Relaxed surfaces of Er3CaCo7Si7 (P4/nmm)

Miller indices refer to the conventional cell with roughly a = 3.9 Å, c = 36.0 Å. A slab's termination, or an adsorbate's site, needn't be the most stable one. Unless it was free, the lattice is the bulk crystal's, which may come from another functional.

A (001) slab (2 Ca, 14 Co, 6 Er and 14 Si atoms), relaxed in r2SCAN:
36
Lattice="3.8354 0 0 0 3.8354 0 0 0 48.972" pbc="T T F"
Ca 0.959 0.959 7.647
Si 2.877 2.877 8.841
Co 2.877 0.959 10.046
Co 0.959 2.877 10.046
Si 0.959 0.959 11.204
Er 2.877 2.877 12.457
Si 0.959 0.959 13.676
Co 2.877 0.959 14.853
Co 0.959 2.877 14.853
Si 2.877 2.877 16.027
Er 0.959 0.959 17.256
Si 2.877 2.877 18.496
Co 2.877 0.959 19.669
Co 0.959 2.877 19.669
Si 0.959 0.959 20.842
Er 2.877 2.877 22.077
Si 0.959 0.959 23.313
Co 2.877 0.959 24.486
Co 0.959 2.877 24.486
Si 2.877 2.877 25.659
Er 0.959 0.959 26.895
Si 2.877 2.877 28.13
Co 2.877 0.959 29.303
Co 0.959 2.877 29.303
Si 0.959 0.959 30.476
Er 2.877 2.877 31.716
Si 0.959 0.959 32.945
Co 2.877 0.959 34.119
Co 0.959 2.877 34.119
Si 2.877 2.877 35.295
Er 0.959 0.959 36.515
Si 2.877 2.877 37.768
Co 2.877 0.959 38.926
Co 0.959 2.877 38.926
Si 0.959 0.959 40.131
Ca 2.877 2.877 41.325

A (113) slab (8 Ca, 56 Co, 24 Er and 56 Si atoms), relaxed in r2SCAN with the first 59 atoms held:
144
Lattice="5.4241 0 0 2.7121 37.4469 0 0 0 27.4307" pbc="T T F"
Er 5.424 10.858 11.577
Er 5.424 23.642 11.644
Si 2.712 12.079 11.849
Si 2.712 24.837 11.91
Co 4.068 30.979 11.888
Co 6.78 30.979 11.888
Si 2.712 37.118 11.866
Er 2.712 0.881 12.135
Si 5.424 2.083 12.402
Co 1.356 8.222 12.38
Co 4.068 8.222 12.38
Si 5.424 14.374 12.36
Co 4.068 20.996 12.445
Co 6.78 20.996 12.445
Si 5.424 27.13 12.421
Ca 2.712 15.56 12.624
Er 2.712 28.331 12.688
Si 2.712 4.373 12.912
Co 4.068 35.679 12.935
Co 6.78 35.679 12.935
Si 5.424 29.538 12.957
Er 5.424 5.58 13.181
Ca 5.424 18.352 13.245
Si 2.712 6.782 13.448
Co 1.356 12.915 13.424
Co 4.068 12.915 13.424
Si 2.712 19.537 13.509
Co 4.068 25.69 13.489
Co 6.78 25.69 13.489
Si 2.712 31.828 13.467
Er 5.424 33.031 13.734
Co 1.356 2.933 13.981
Co 4.068 2.933 13.981
Si 5.424 9.074 13.959
Si 5.424 21.833 14.02
Si 2.712 34.24 14.003
Er 2.712 10.269 14.225
Er 2.712 23.053 14.292
Si 5.424 11.489 14.496
Co 4.068 30.39 14.536
Co 6.78 30.39 14.536
Si 5.424 36.529 14.513
Si 5.424 24.248 14.558
Er 5.424 0.291 14.782
Si 2.712 1.494 15.05
Co 1.356 7.633 15.027
Co 4.068 7.633 15.027
Si 2.712 13.785 15.007
Co 4.068 20.407 15.092
Co 6.78 20.407 15.092
Si 2.712 26.541 15.068
Ca 5.424 14.97 15.271
Er 5.424 27.742 15.335
Si 5.424 3.784 15.559
Si 2.712 28.949 15.604
Co 4.068 35.09 15.582
Co 6.78 35.09 15.582
Er 2.712 4.991 15.828
Ca 2.712 17.762 15.893
Co 4.067 36.817 7.817
Co 6.78 36.817 7.816
Si 2.711 32.993 8.156
Er 5.424 34.287 8.447
Si 5.424 23.096 8.73
Si 2.711 35.354 8.692
Co 1.36 4.065 8.86
Co 4.064 4.066 8.86
Er 2.712 24.222 9.076
Si 2.712 0.278 9.252
Si 5.424 25.388 9.283
Co 4.053 31.681 9.312
Co 6.794 31.68 9.312
Er 5.424 1.492 9.384
Si 2.713 14.807 9.693
Si 2.712 2.63 9.768
Ca 5.425 15.944 9.756
Si 2.711 27.774 9.849
Co 1.339 8.773 9.902
Co 4.085 8.774 9.903
Co 4.113 21.735 9.858
Co 6.735 21.736 9.858
Er 5.424 29.014 10.043
Si 2.713 30.159 10.231
Si 5.424 4.979 10.284
Co 4.059 36.253 10.306
Co 6.789 36.252 10.306
Er 2.712 6.192 10.423
Ca 2.712 19.15 10.385
Si 5.424 7.324 10.807
Si 5.424 20.195 10.801
Co 4.066 26.305 10.8
Co 6.781 26.304 10.799
Si 5.424 32.415 10.833
Co 1.366 13.542 10.871
Co 4.06 13.541 10.871
Er 2.712 33.613 11.071
Si 2.712 9.698 11.316
Co 1.358 3.515 11.359
Co 4.067 3.516 11.359
Si 2.712 22.415 11.383
Si 5.424 34.839 11.365
Si 5.424 6.202 16.11
Co 1.347 12.336 16.074
Co 4.077 12.336 16.073
Si 5.424 18.888 16.129
Co 4.071 25.104 16.122
Co 6.777 25.105 16.122
Si 5.424 31.228 16.184
Er 2.712 32.355 16.385
Si 2.712 8.441 16.61
Si 5.424 33.625 16.578
Co 1.353 2.324 16.674
Co 4.07 2.324 16.674
Si 2.712 21.216 16.7
Er 5.424 9.668 16.864
Er 5.424 22.457 17.043
Si 2.712 10.907 17.121
Co 4.085 29.707 17.107
Co 6.762 29.706 17.106
Si 2.712 36.017 17.098
Si 2.712 23.626 17.189
Er 5.424 37.151 17.351
Si 5.424 0.829 17.627
Co 4.07 19.738 17.634
Co 6.779 19.737 17.634
Co 1.35 7.024 17.737
Co 4.074 7.024 17.737
Si 5.424 13.141 17.721
Si 5.424 26.026 17.717
Er 2.712 27.091 17.975
Ca 2.712 14.173 18.131
Si 2.712 3.277 18.159
Si 5.423 28.384 18.256
Er 5.424 4.411 18.405
Co 1.309 11.585 18.649
Co 4.114 11.586 18.649
Co 4.079 24.563 18.608
Co 6.769 24.563 18.607
Si 2.711 5.527 18.677
Ca 5.424 17.34 18.755
Si 2.712 18.482 18.817
Si 5.424 7.942 19.256
Er 2.712 9.113 19.439
Si 5.423 10.235 19.789

A (102) slab (6 Ca, 42 Co, 18 Er and 42 Si atoms), relaxed in r2SCAN with the first 40 atoms held:
108
Lattice="3.8354 0 0 0 37.3486 0 0 0 26.3891" pbc="T T F"
Co 0.959 7.259 11.102
Si 0.959 35.936 11.242
Er 2.877 27.323 11.394
Si 0.959 18.703 11.544
Er 2.877 9.607 11.595
Si 0.959 1.005 11.749
Co 2.877 19.87 11.789
Co 0.959 29.682 11.889
Co 2.877 2.153 11.99
Co 0.959 11.964 12.09
Si 2.877 30.829 12.13
Si 2.877 13.132 12.335
Er 0.959 22.227 12.284
Er 0.959 4.512 12.485
Si 2.877 33.247 12.637
Co 2.877 24.576 12.777
Co 0.959 34.395 12.878
Co 2.877 6.865 12.979
Si 0.959 25.724 13.018
Si 0.959 8.015 13.22
Ca 2.877 17.12 13.172
Er 2.877 36.755 13.373
Si 0.959 28.139 13.525
Si 0.959 10.436 13.728
Co 0.959 19.476 13.666
Co 2.877 29.288 13.766
Co 0.959 1.759 13.867
Si 2.877 20.61 13.904
Co 2.877 11.571 13.966
Si 2.877 2.907 14.108
Er 0.959 31.641 14.259
Si 2.877 23.032 14.412
Ca 0.959 13.927 14.461
Si 2.877 5.323 14.615
Co 0.959 24.182 14.653
Co 2.877 34.001 14.755
Co 0.959 6.471 14.856
Si 0.959 35.148 14.995
Er 2.877 26.535 15.147
Si 0.959 17.915 15.298
Si 0.959 20.328 7.541
Er 2.877 28.539 7.748
Si 0.959 2.172 7.863
Er 2.877 10.695 7.936
Si 2.877 13.586 8.208
Co 2.877 20.975 8.153
Si 2.877 31.554 8.201
Co 0.959 30.469 8.317
Co 2.877 2.984 8.381
Co 0.959 12.614 8.43
Er 0.959 23.152 8.489
Er 0.959 5.191 8.72
Si 2.877 34.125 8.769
Si 0.959 26.476 9.033
Ca 2.877 18.287 9.152
Co 2.877 25.428 9.15
Co 0.959 35.119 9.222
Co 2.877 7.675 9.332
Si 0.959 8.725 9.283
Er 2.877 0.283 9.504
Si 0.959 28.891 9.826
Co 0.959 20.368 9.925
Si 0.959 11.148 10.036
Co 2.877 30.052 10.033
Co 0.959 2.572 10.159
Co 2.877 12.268 10.222
Si 2.877 21.464 10.239
Si 2.877 3.707 10.418
Er 0.959 32.461 10.397
Ca 0.959 14.641 10.469
Si 2.877 23.857 10.687
Si 2.877 6.113 10.872
Co 0.959 24.996 10.889
Co 2.877 34.793 10.994
Er 2.877 8.77 15.406
Si 0.959 0.178 15.474
Co 2.877 19.083 15.535
Co 0.959 28.928 15.625
Co 2.877 1.311 15.715
Co 0.959 11.154 15.83
Si 2.877 30.07 15.864
Si 2.877 12.317 16.09
Er 0.959 21.435 16.124
Er 0.959 3.629 16.324
Si 2.877 32.46 16.323
Co 2.877 23.791 16.51
Co 0.959 33.587 16.585
Co 2.877 6.006 16.729
Si 0.959 24.965 16.792
Si 0.959 7.167 17.021
Ca 2.877 16.681 17.334
Co 0.959 18.829 17.275
Si 0.959 27.409 17.346
Er 2.877 35.884 17.262
Co 2.877 28.513 17.374
Co 0.959 0.946 17.497
Co 2.877 10.644 17.498
Si 0.959 9.594 17.582
Si 2.877 19.782 17.753
Si 2.877 1.926 17.946
Er 0.959 30.997 18.035
Si 2.877 22.222 18.228
Co 0.959 23.292 18.194
Si 2.877 4.392 18.419
Co 0.959 5.466 18.39
Ca 0.959 12.455 18.445
Co 2.877 33.174 18.362
Si 0.959 33.983 18.887

A (102) slab (6 Ca, 42 Co, 18 Er and 42 Si atoms), relaxed in r2SCAN with the first 40 atoms held:
108
Lattice="3.8354 0 0 0 37.3486 0 0 0 26.3905" pbc="T T F"
Si 0.959 36.724 11.091
Er 2.877 28.11 11.243
Er 2.877 10.395 11.444
Si 0.959 19.49 11.394
Si 0.959 1.793 11.599
Co 2.877 20.658 11.639
Co 0.959 30.47 11.738
Co 2.877 2.94 11.839
Co 0.959 12.752 11.939
Si 2.877 31.617 11.979
Er 0.959 23.015 12.133
Si 2.877 13.92 12.184
Er 0.959 5.3 12.335
Si 2.877 34.035 12.486
Co 2.877 25.363 12.626
Co 0.959 35.182 12.727
Co 2.877 7.653 12.828
Si 0.959 26.512 12.867
Ca 2.877 17.908 13.021
Si 0.959 8.803 13.07
Er 2.877 0.194 13.223
Si 0.959 28.927 13.374
Co 0.959 20.264 13.515
Si 0.959 11.224 13.578
Co 2.877 30.076 13.615
Co 0.959 2.546 13.716
Co 2.877 12.358 13.816
Si 2.877 21.398 13.753
Si 2.877 3.695 13.957
Er 0.959 32.429 14.109
Ca 0.959 14.714 14.31
Si 2.877 23.819 14.262
Si 2.877 6.11 14.464
Co 0.959 24.969 14.503
Co 2.877 34.788 14.604
Co 0.959 7.259 14.705
Si 0.959 35.936 14.845
Er 2.877 27.323 14.997
Si 0.959 18.703 15.147
Er 2.877 9.607 15.198
Si 0.959 21.076 7.399
Si 0.959 2.96 7.715
Er 2.877 11.489 7.785
Co 2.877 21.751 8.007
Si 2.877 14.381 8.065
Co 2.877 3.771 8.234
Co 0.959 31.402 8.213
Si 2.877 32.48 8.186
Co 0.959 13.404 8.284
Er 0.959 23.897 8.337
Er 0.959 5.984 8.566
Si 2.877 34.946 8.645
Ca 2.877 19.056 9.001
Co 2.877 26.162 9.043
Si 0.959 27.252 9.02
Si 0.959 9.511 9.127
Co 0.959 35.944 9.074
Co 2.877 8.458 9.176
Er 2.877 1.068 9.355
Si 0.959 29.705 9.592
Co 0.959 21.149 9.777
Si 0.959 11.934 9.886
Co 2.877 30.882 9.879
Co 0.959 3.362 10.01
Co 2.877 13.053 10.072
Si 2.877 22.235 10.093
Si 2.877 4.497 10.268
Ca 0.959 15.428 10.331
Er 0.959 33.282 10.265
Si 2.877 24.606 10.554
Si 2.877 6.9 10.72
Co 0.959 25.741 10.773
Co 0.959 8.042 10.94
Co 2.877 35.606 10.863
Si 0.959 0.968 15.331
Co 2.877 19.899 15.403
Co 0.959 29.675 15.51
Co 2.877 2.103 15.569
Co 0.959 11.953 15.675
Si 2.877 30.818 15.729
Si 2.877 13.111 15.939
Er 0.959 22.254 15.994
Er 0.959 4.432 16.174
Si 2.877 33.229 16.177
Co 2.877 24.622 16.356
Co 0.959 34.364 16.434
Co 2.877 6.813 16.569
Si 0.959 25.777 16.561
Si 0.959 7.981 16.852
Co 0.959 19.663 17.126
Er 2.877 36.655 17.1
Ca 2.877 17.523 17.226
Co 0.959 1.754 17.349
Co 2.877 11.439 17.345
Si 0.959 28.189 17.326
Co 2.877 29.25 17.27
Si 0.959 10.388 17.418
Si 2.877 20.604 17.637
Si 2.877 2.742 17.793
Er 0.959 31.735 17.87
Co 0.959 24.221 18.088
Co 0.959 6.284 18.23
Si 2.877 23.142 18.201
Co 2.877 33.955 18.211
Si 2.877 5.209 18.263
Ca 0.959 13.249 18.293
Er 2.877 26.146 18.64
Si 0.959 34.758 18.733

A (103) slab (6 Ca, 42 Co, 18 Er and 42 Si atoms), relaxed in r2SCAN with the first 50 atoms held:
108
Lattice="3.8354 0 0 0 38.3206 0 0 0 28.0227" pbc="T T F"
Er 2.877 7.156 11.604
Si 0.959 26.562 11.681
Co 0.959 32.85 11.65
Er 0.959 1.998 11.991
Co 2.877 27.681 12.034
Si 2.877 21.392 12.064
Co 0.959 9.454 12.327
Si 0.959 16.213 12.445
Co 0.959 22.513 12.417
Er 2.877 35.15 12.375
Co 2.877 4.292 12.713
Si 2.877 10.591 12.686
Co 2.877 17.351 12.803
Er 0.959 29.974 12.756
Si 0.959 5.413 13.066
Er 2.877 24.806 13.139
Co 0.959 37.444 13.096
Si 2.877 0.243 13.449
Er 0.959 19.648 13.526
Co 2.877 32.275 13.48
Si 0.959 7.772 13.809
Si 0.959 33.393 13.832
Ca 2.877 14.478 13.909
Co 0.959 27.106 13.863
Si 2.877 2.596 14.19
Co 2.877 8.878 14.157
Co 2.877 21.937 14.246
Si 2.877 28.224 14.215
Co 0.959 3.716 14.542
Co 0.959 16.775 14.632
Si 0.959 23.056 14.599
Si 0.959 35.75 14.574
Ca 0.959 11.174 14.879
Co 2.877 36.868 14.926
Si 2.877 17.88 14.98
Si 2.877 30.58 14.957
Er 2.877 6.004 15.263
Si 0.959 25.41 15.34
Co 0.959 31.699 15.309
Er 0.959 0.847 15.649
Si 2.877 20.24 15.723
Co 2.877 26.53 15.692
Co 0.959 8.302 15.986
Er 2.877 33.999 16.033
Si 0.959 15.061 16.103
Co 0.959 21.361 16.076
Si 2.877 9.44 16.344
Co 2.877 3.14 16.371
Er 0.959 28.823 16.414
Co 2.877 16.199 16.461
Si 2.877 33.276 7.538
Si 0.959 28.079 7.927
Co 0.959 34.014 8.145
Si 2.877 23.035 8.275
Co 2.877 28.821 8.497
Si 0.959 18.136 8.631
Er 2.877 36.157 8.681
Co 0.959 23.703 8.88
Er 0.959 31.155 8.939
Co 2.877 18.719 9.279
Er 2.877 25.995 9.324
Co 0.959 0.256 9.579
Si 2.877 1.369 9.715
Er 0.959 20.937 9.682
Co 2.877 33.437 9.861
Si 0.959 8.909 10.087
Ca 2.877 15.962 10.056
Co 0.959 28.278 10.234
Si 0.959 34.538 10.241
Si 2.877 3.779 10.465
Co 2.877 9.762 10.634
Co 2.877 23.118 10.613
Si 2.877 29.394 10.584
Ca 0.959 11.927 10.665
Si 0.959 36.877 10.929
Co 0.959 4.75 10.99
Co 0.959 18.011 10.982
Si 0.959 24.233 10.975
Si 2.877 31.728 11.291
Co 2.877 37.998 11.275
Si 2.877 19.075 11.397
Si 0.959 4.241 16.725
Co 0.959 36.308 16.744
Er 2.877 23.687 16.968
Co 2.877 31.237 17.031
Si 2.877 37.43 17.083
Si 0.959 6.568 17.398
Er 0.959 18.606 17.36
Co 0.959 26.02 17.421
Si 0.959 32.212 17.558
Si 2.877 1.435 17.78
Co 2.877 7.637 17.8
Co 2.877 20.876 17.807
Si 2.877 26.82 17.956
Ca 2.877 13.735 18.121
Co 0.959 15.909 18.144
Co 0.959 2.531 18.167
Si 0.959 21.696 18.344
Si 0.959 34.622 18.319
Co 2.877 35.733 18.437
Ca 0.959 9.677 18.734
Si 2.877 16.74 18.713
Er 2.877 4.709 19.102
Er 0.959 38.087 19.331
Co 0.959 6.927 19.515
Co 2.877 1.913 19.884
Si 2.877 7.521 20.164
Si 0.959 2.58 20.518

A (102) slab (6 Ca, 42 Co, 18 Er and 42 Si atoms), relaxed in r2SCAN with the first 52 atoms held:
108
Lattice="3.8354 0 0 0 37.3486 0 0 0 29.1028" pbc="T T F"
Co 0.959 7.259 11.837
Si 0.959 35.936 11.977
Er 2.877 27.323 12.129
Er 2.877 9.607 12.33
Si 0.959 18.703 12.279
Si 0.959 1.005 12.484
Co 2.877 19.87 12.524
Co 0.959 29.682 12.624
Co 2.877 2.153 12.725
Co 0.959 11.964 12.825
Si 2.877 30.829 12.865
Er 0.959 22.227 13.019
Si 2.877 13.132 13.07
Er 0.959 4.512 13.22
Si 2.877 33.247 13.372
Co 2.877 24.576 13.512
Co 0.959 34.395 13.613
Co 2.877 6.865 13.714
Si 0.959 25.724 13.753
Ca 2.877 17.12 13.907
Si 0.959 8.015 13.955
Er 2.877 36.755 14.108
Si 0.959 28.139 14.26
Co 0.959 19.476 14.401
Si 0.959 10.436 14.464
Co 2.877 29.288 14.501
Co 0.959 1.759 14.602
Si 2.877 20.61 14.639
Co 2.877 11.571 14.702
Si 2.877 2.907 14.843
Er 0.959 31.641 14.995
Si 2.877 23.032 15.147
Ca 0.959 13.927 15.196
Si 2.877 5.323 15.35
Co 0.959 24.182 15.389
Co 2.877 34.001 15.49
Co 0.959 6.471 15.591
Si 0.959 35.148 15.731
Er 2.877 26.535 15.883
Si 0.959 17.915 16.033
Er 2.877 8.819 16.084
Si 0.959 0.218 16.238
Co 2.877 19.082 16.278
Co 0.959 28.894 16.378
Co 2.877 1.365 16.479
Co 0.959 11.177 16.578
Si 2.877 30.041 16.618
Si 2.877 12.344 16.823
Er 0.959 21.44 16.773
Er 0.959 3.724 16.974
Si 2.877 32.459 17.126
Co 2.877 23.788 17.266
Si 2.877 25.113 7.463
Co 0.959 25.847 8.032
Si 0.959 20.231 8.291
Er 2.877 28.01 8.357
Co 2.877 20.896 8.876
Co 0.959 30.475 9.01
Si 2.877 31.585 8.993
Er 0.959 23.134 9.075
Si 2.877 34.134 9.51
Co 2.877 25.393 9.802
Ca 2.877 18.235 9.926
Co 0.959 35.147 9.958
Si 0.959 26.515 10.085
Er 2.877 0.194 10.393
Si 0.959 28.915 10.529
Si 0.959 11.196 10.646
Co 0.959 20.353 10.656
Co 2.877 30.073 10.75
Ca 0.959 14.254 10.928
Co 0.959 2.556 10.967
Si 2.877 3.684 10.995
Si 2.877 21.453 10.951
Co 2.877 12.104 11.11
Er 0.959 32.471 11.126
Si 2.877 23.829 11.397
Si 2.877 6.186 11.503
Co 0.959 24.949 11.659
Co 2.877 34.796 11.739
Co 2.877 6.097 17.444
Co 0.959 33.599 17.364
Si 0.959 24.86 17.6
Si 0.959 7.218 17.706
Co 0.959 18.943 17.993
Er 2.877 35.925 17.976
Si 0.959 27.362 18.108
Co 2.877 28.491 18.135
Si 0.959 9.594 18.152
Ca 2.877 16.793 18.175
Co 0.959 0.974 18.353
Co 2.877 10.693 18.447
Si 2.877 19.85 18.456
Si 2.877 2.132 18.574
Er 0.959 30.853 18.71
Si 2.877 4.531 19.018
Co 2.877 33.248 19.145
Ca 0.959 12.811 19.177
Co 0.959 5.654 19.301
Si 0.959 34.261 19.593
Er 2.877 7.913 20.028
Co 2.877 0.572 20.093
Si 0.959 36.81 20.11
Co 0.959 10.151 20.227
Er 0.959 3.036 20.746
Si 2.877 10.815 20.811
Co 2.877 5.2 21.071
Si 0.959 5.934 21.639

A (112) slab (8 Ca, 56 Co, 24 Er and 56 Si atoms), relaxed in r2SCAN with the first 56 atoms held:
144
Lattice="5.4241 0 0 0 36.9526 0 0 0 25.911" pbc="T T F"
Si 0 6.972 10.93
Co 1.356 35.36 11.03
Co 4.068 35.36 11.03
Si 0 26.796 11.13
Si 2.712 9.295 11.274
Er 2.712 28.013 11.31
Er 0 10.506 11.454
Si 0 29.237 11.492
Si 2.712 11.743 11.637
Co 1.356 20.68 11.593
Co 4.068 20.68 11.593
Co 1.356 3.171 11.736
Co 4.068 3.171 11.736
Si 2.712 31.557 11.836
Si 0 14.069 11.983
Er 0 32.776 12.017
Ca 2.712 15.27 12.161
Si 2.712 34.001 12.199
Co 1.356 25.436 12.299
Co 4.068 25.436 12.299
Co 1.356 7.934 12.443
Co 4.068 7.934 12.443
Si 0 36.321 12.543
Ca 0 18.1 12.581
Er 2.712 0.594 12.725
Si 2.712 19.301 12.759
Si 0 1.812 12.906
Co 1.356 30.199 13.005
Co 4.068 30.199 13.005
Co 1.356 12.69 13.149
Co 4.068 12.69 13.149
Si 0 21.627 13.104
Si 2.712 4.133 13.25
Er 2.712 22.864 13.288
Er 0 5.356 13.432
Si 0 24.075 13.467
Si 2.712 6.574 13.612
Co 1.356 34.962 13.712
Co 4.068 34.962 13.712
Si 2.712 26.398 13.812
Si 0 8.897 13.957
Er 0 27.615 13.993
Er 2.712 10.108 14.137
Si 2.712 28.839 14.174
Si 0 11.344 14.32
Co 1.356 20.282 14.276
Co 4.068 20.282 14.276
Co 1.356 2.773 14.419
Co 4.068 2.773 14.419
Si 0 31.159 14.519
Si 2.712 13.671 14.665
Er 2.712 32.378 14.7
Ca 0 14.872 14.844
Si 0 33.603 14.881
Co 1.356 25.038 14.981
Co 4.068 25.038 14.981
Si 0 22.512 7.743
Co 1.383 30.961 7.819
Co 4.042 30.961 7.819
Si 2.712 4.952 7.883
Co 1.408 13.351 7.937
Co 4.016 13.351 7.937
Er 2.712 23.664 8.005
Si 0 24.834 8.127
Er 0 6.121 8.15
Si 2.712 7.287 8.301
Si 2.712 27.224 8.469
Co 1.35 35.734 8.524
Co 4.074 35.734 8.524
Si 0 9.693 8.617
Er 0 28.504 8.602
Er 2.712 10.944 8.75
Si 2.712 29.564 8.822
Si 0 12.044 8.957
Co 1.313 21.242 8.966
Co 4.112 21.242 8.966
Co 1.386 3.69 9.116
Co 4.038 3.69 9.116
Ca 0 15.552 9.24
Si 0 31.967 9.161
Er 2.712 33.185 9.23
Si 2.712 14.471 9.286
Si 0 34.354 9.521
Co 1.351 25.855 9.571
Co 4.074 25.855 9.571
Co 1.359 8.321 9.722
Co 4.065 8.321 9.722
Ca 2.712 18.704 9.675
Er 0 1.039 9.935
Si 2.712 36.775 9.87
Si 0 19.768 10.01
Si 2.712 2.245 10.169
Co 1.358 30.595 10.349
Co 4.066 30.595 10.349
Si 2.712 22.03 10.441
Co 1.351 13.084 10.477
Co 4.073 13.084 10.477
Si 0 4.515 10.583
Er 0 23.276 10.626
Er 2.712 5.741 10.777
Si 2.712 24.518 10.781
Co 1.353 7.522 15.104
Co 4.071 7.522 15.104
Si 2.712 35.882 15.232
Ca 2.712 17.682 15.345
Er 0 0.195 15.384
Si 0 18.857 15.435
Si 2.712 1.416 15.569
Co 1.353 29.793 15.724
Co 4.071 29.793 15.724
Si 2.712 21.209 15.818
Co 1.349 12.286 15.866
Co 4.075 12.286 15.866
Si 0 3.697 15.988
Er 0 22.466 16.078
Er 2.712 4.898 16.215
Si 2.712 23.646 16.162
Si 0 6.13 16.294
Si 0 26.084 16.493
Co 1.347 34.55 16.456
Co 4.078 34.55 16.456
Si 2.712 8.572 16.615
Er 2.712 27.138 16.699
Er 0 9.632 16.836
Si 0 28.428 16.843
Co 1.354 19.816 16.874
Co 4.07 19.816 16.874
Co 1.325 2.244 17.037
Co 4.099 2.244 17.037
Si 2.712 10.905 16.966
Si 2.712 30.84 17.141
Si 0 13.233 17.326
Er 0 31.981 17.309
Co 1.333 24.687 17.494
Co 4.091 24.687 17.494
Si 2.712 33.127 17.5
Co 1.386 7.17 17.617
Co 4.038 7.17 17.617
Ca 2.712 14.24 17.668
Si 0 35.602 17.876
Er 2.712 36.771 18.005
Ca 0 17.513 18.171
Si 2.712 18.671 18.165
Si 0 0.985 18.275
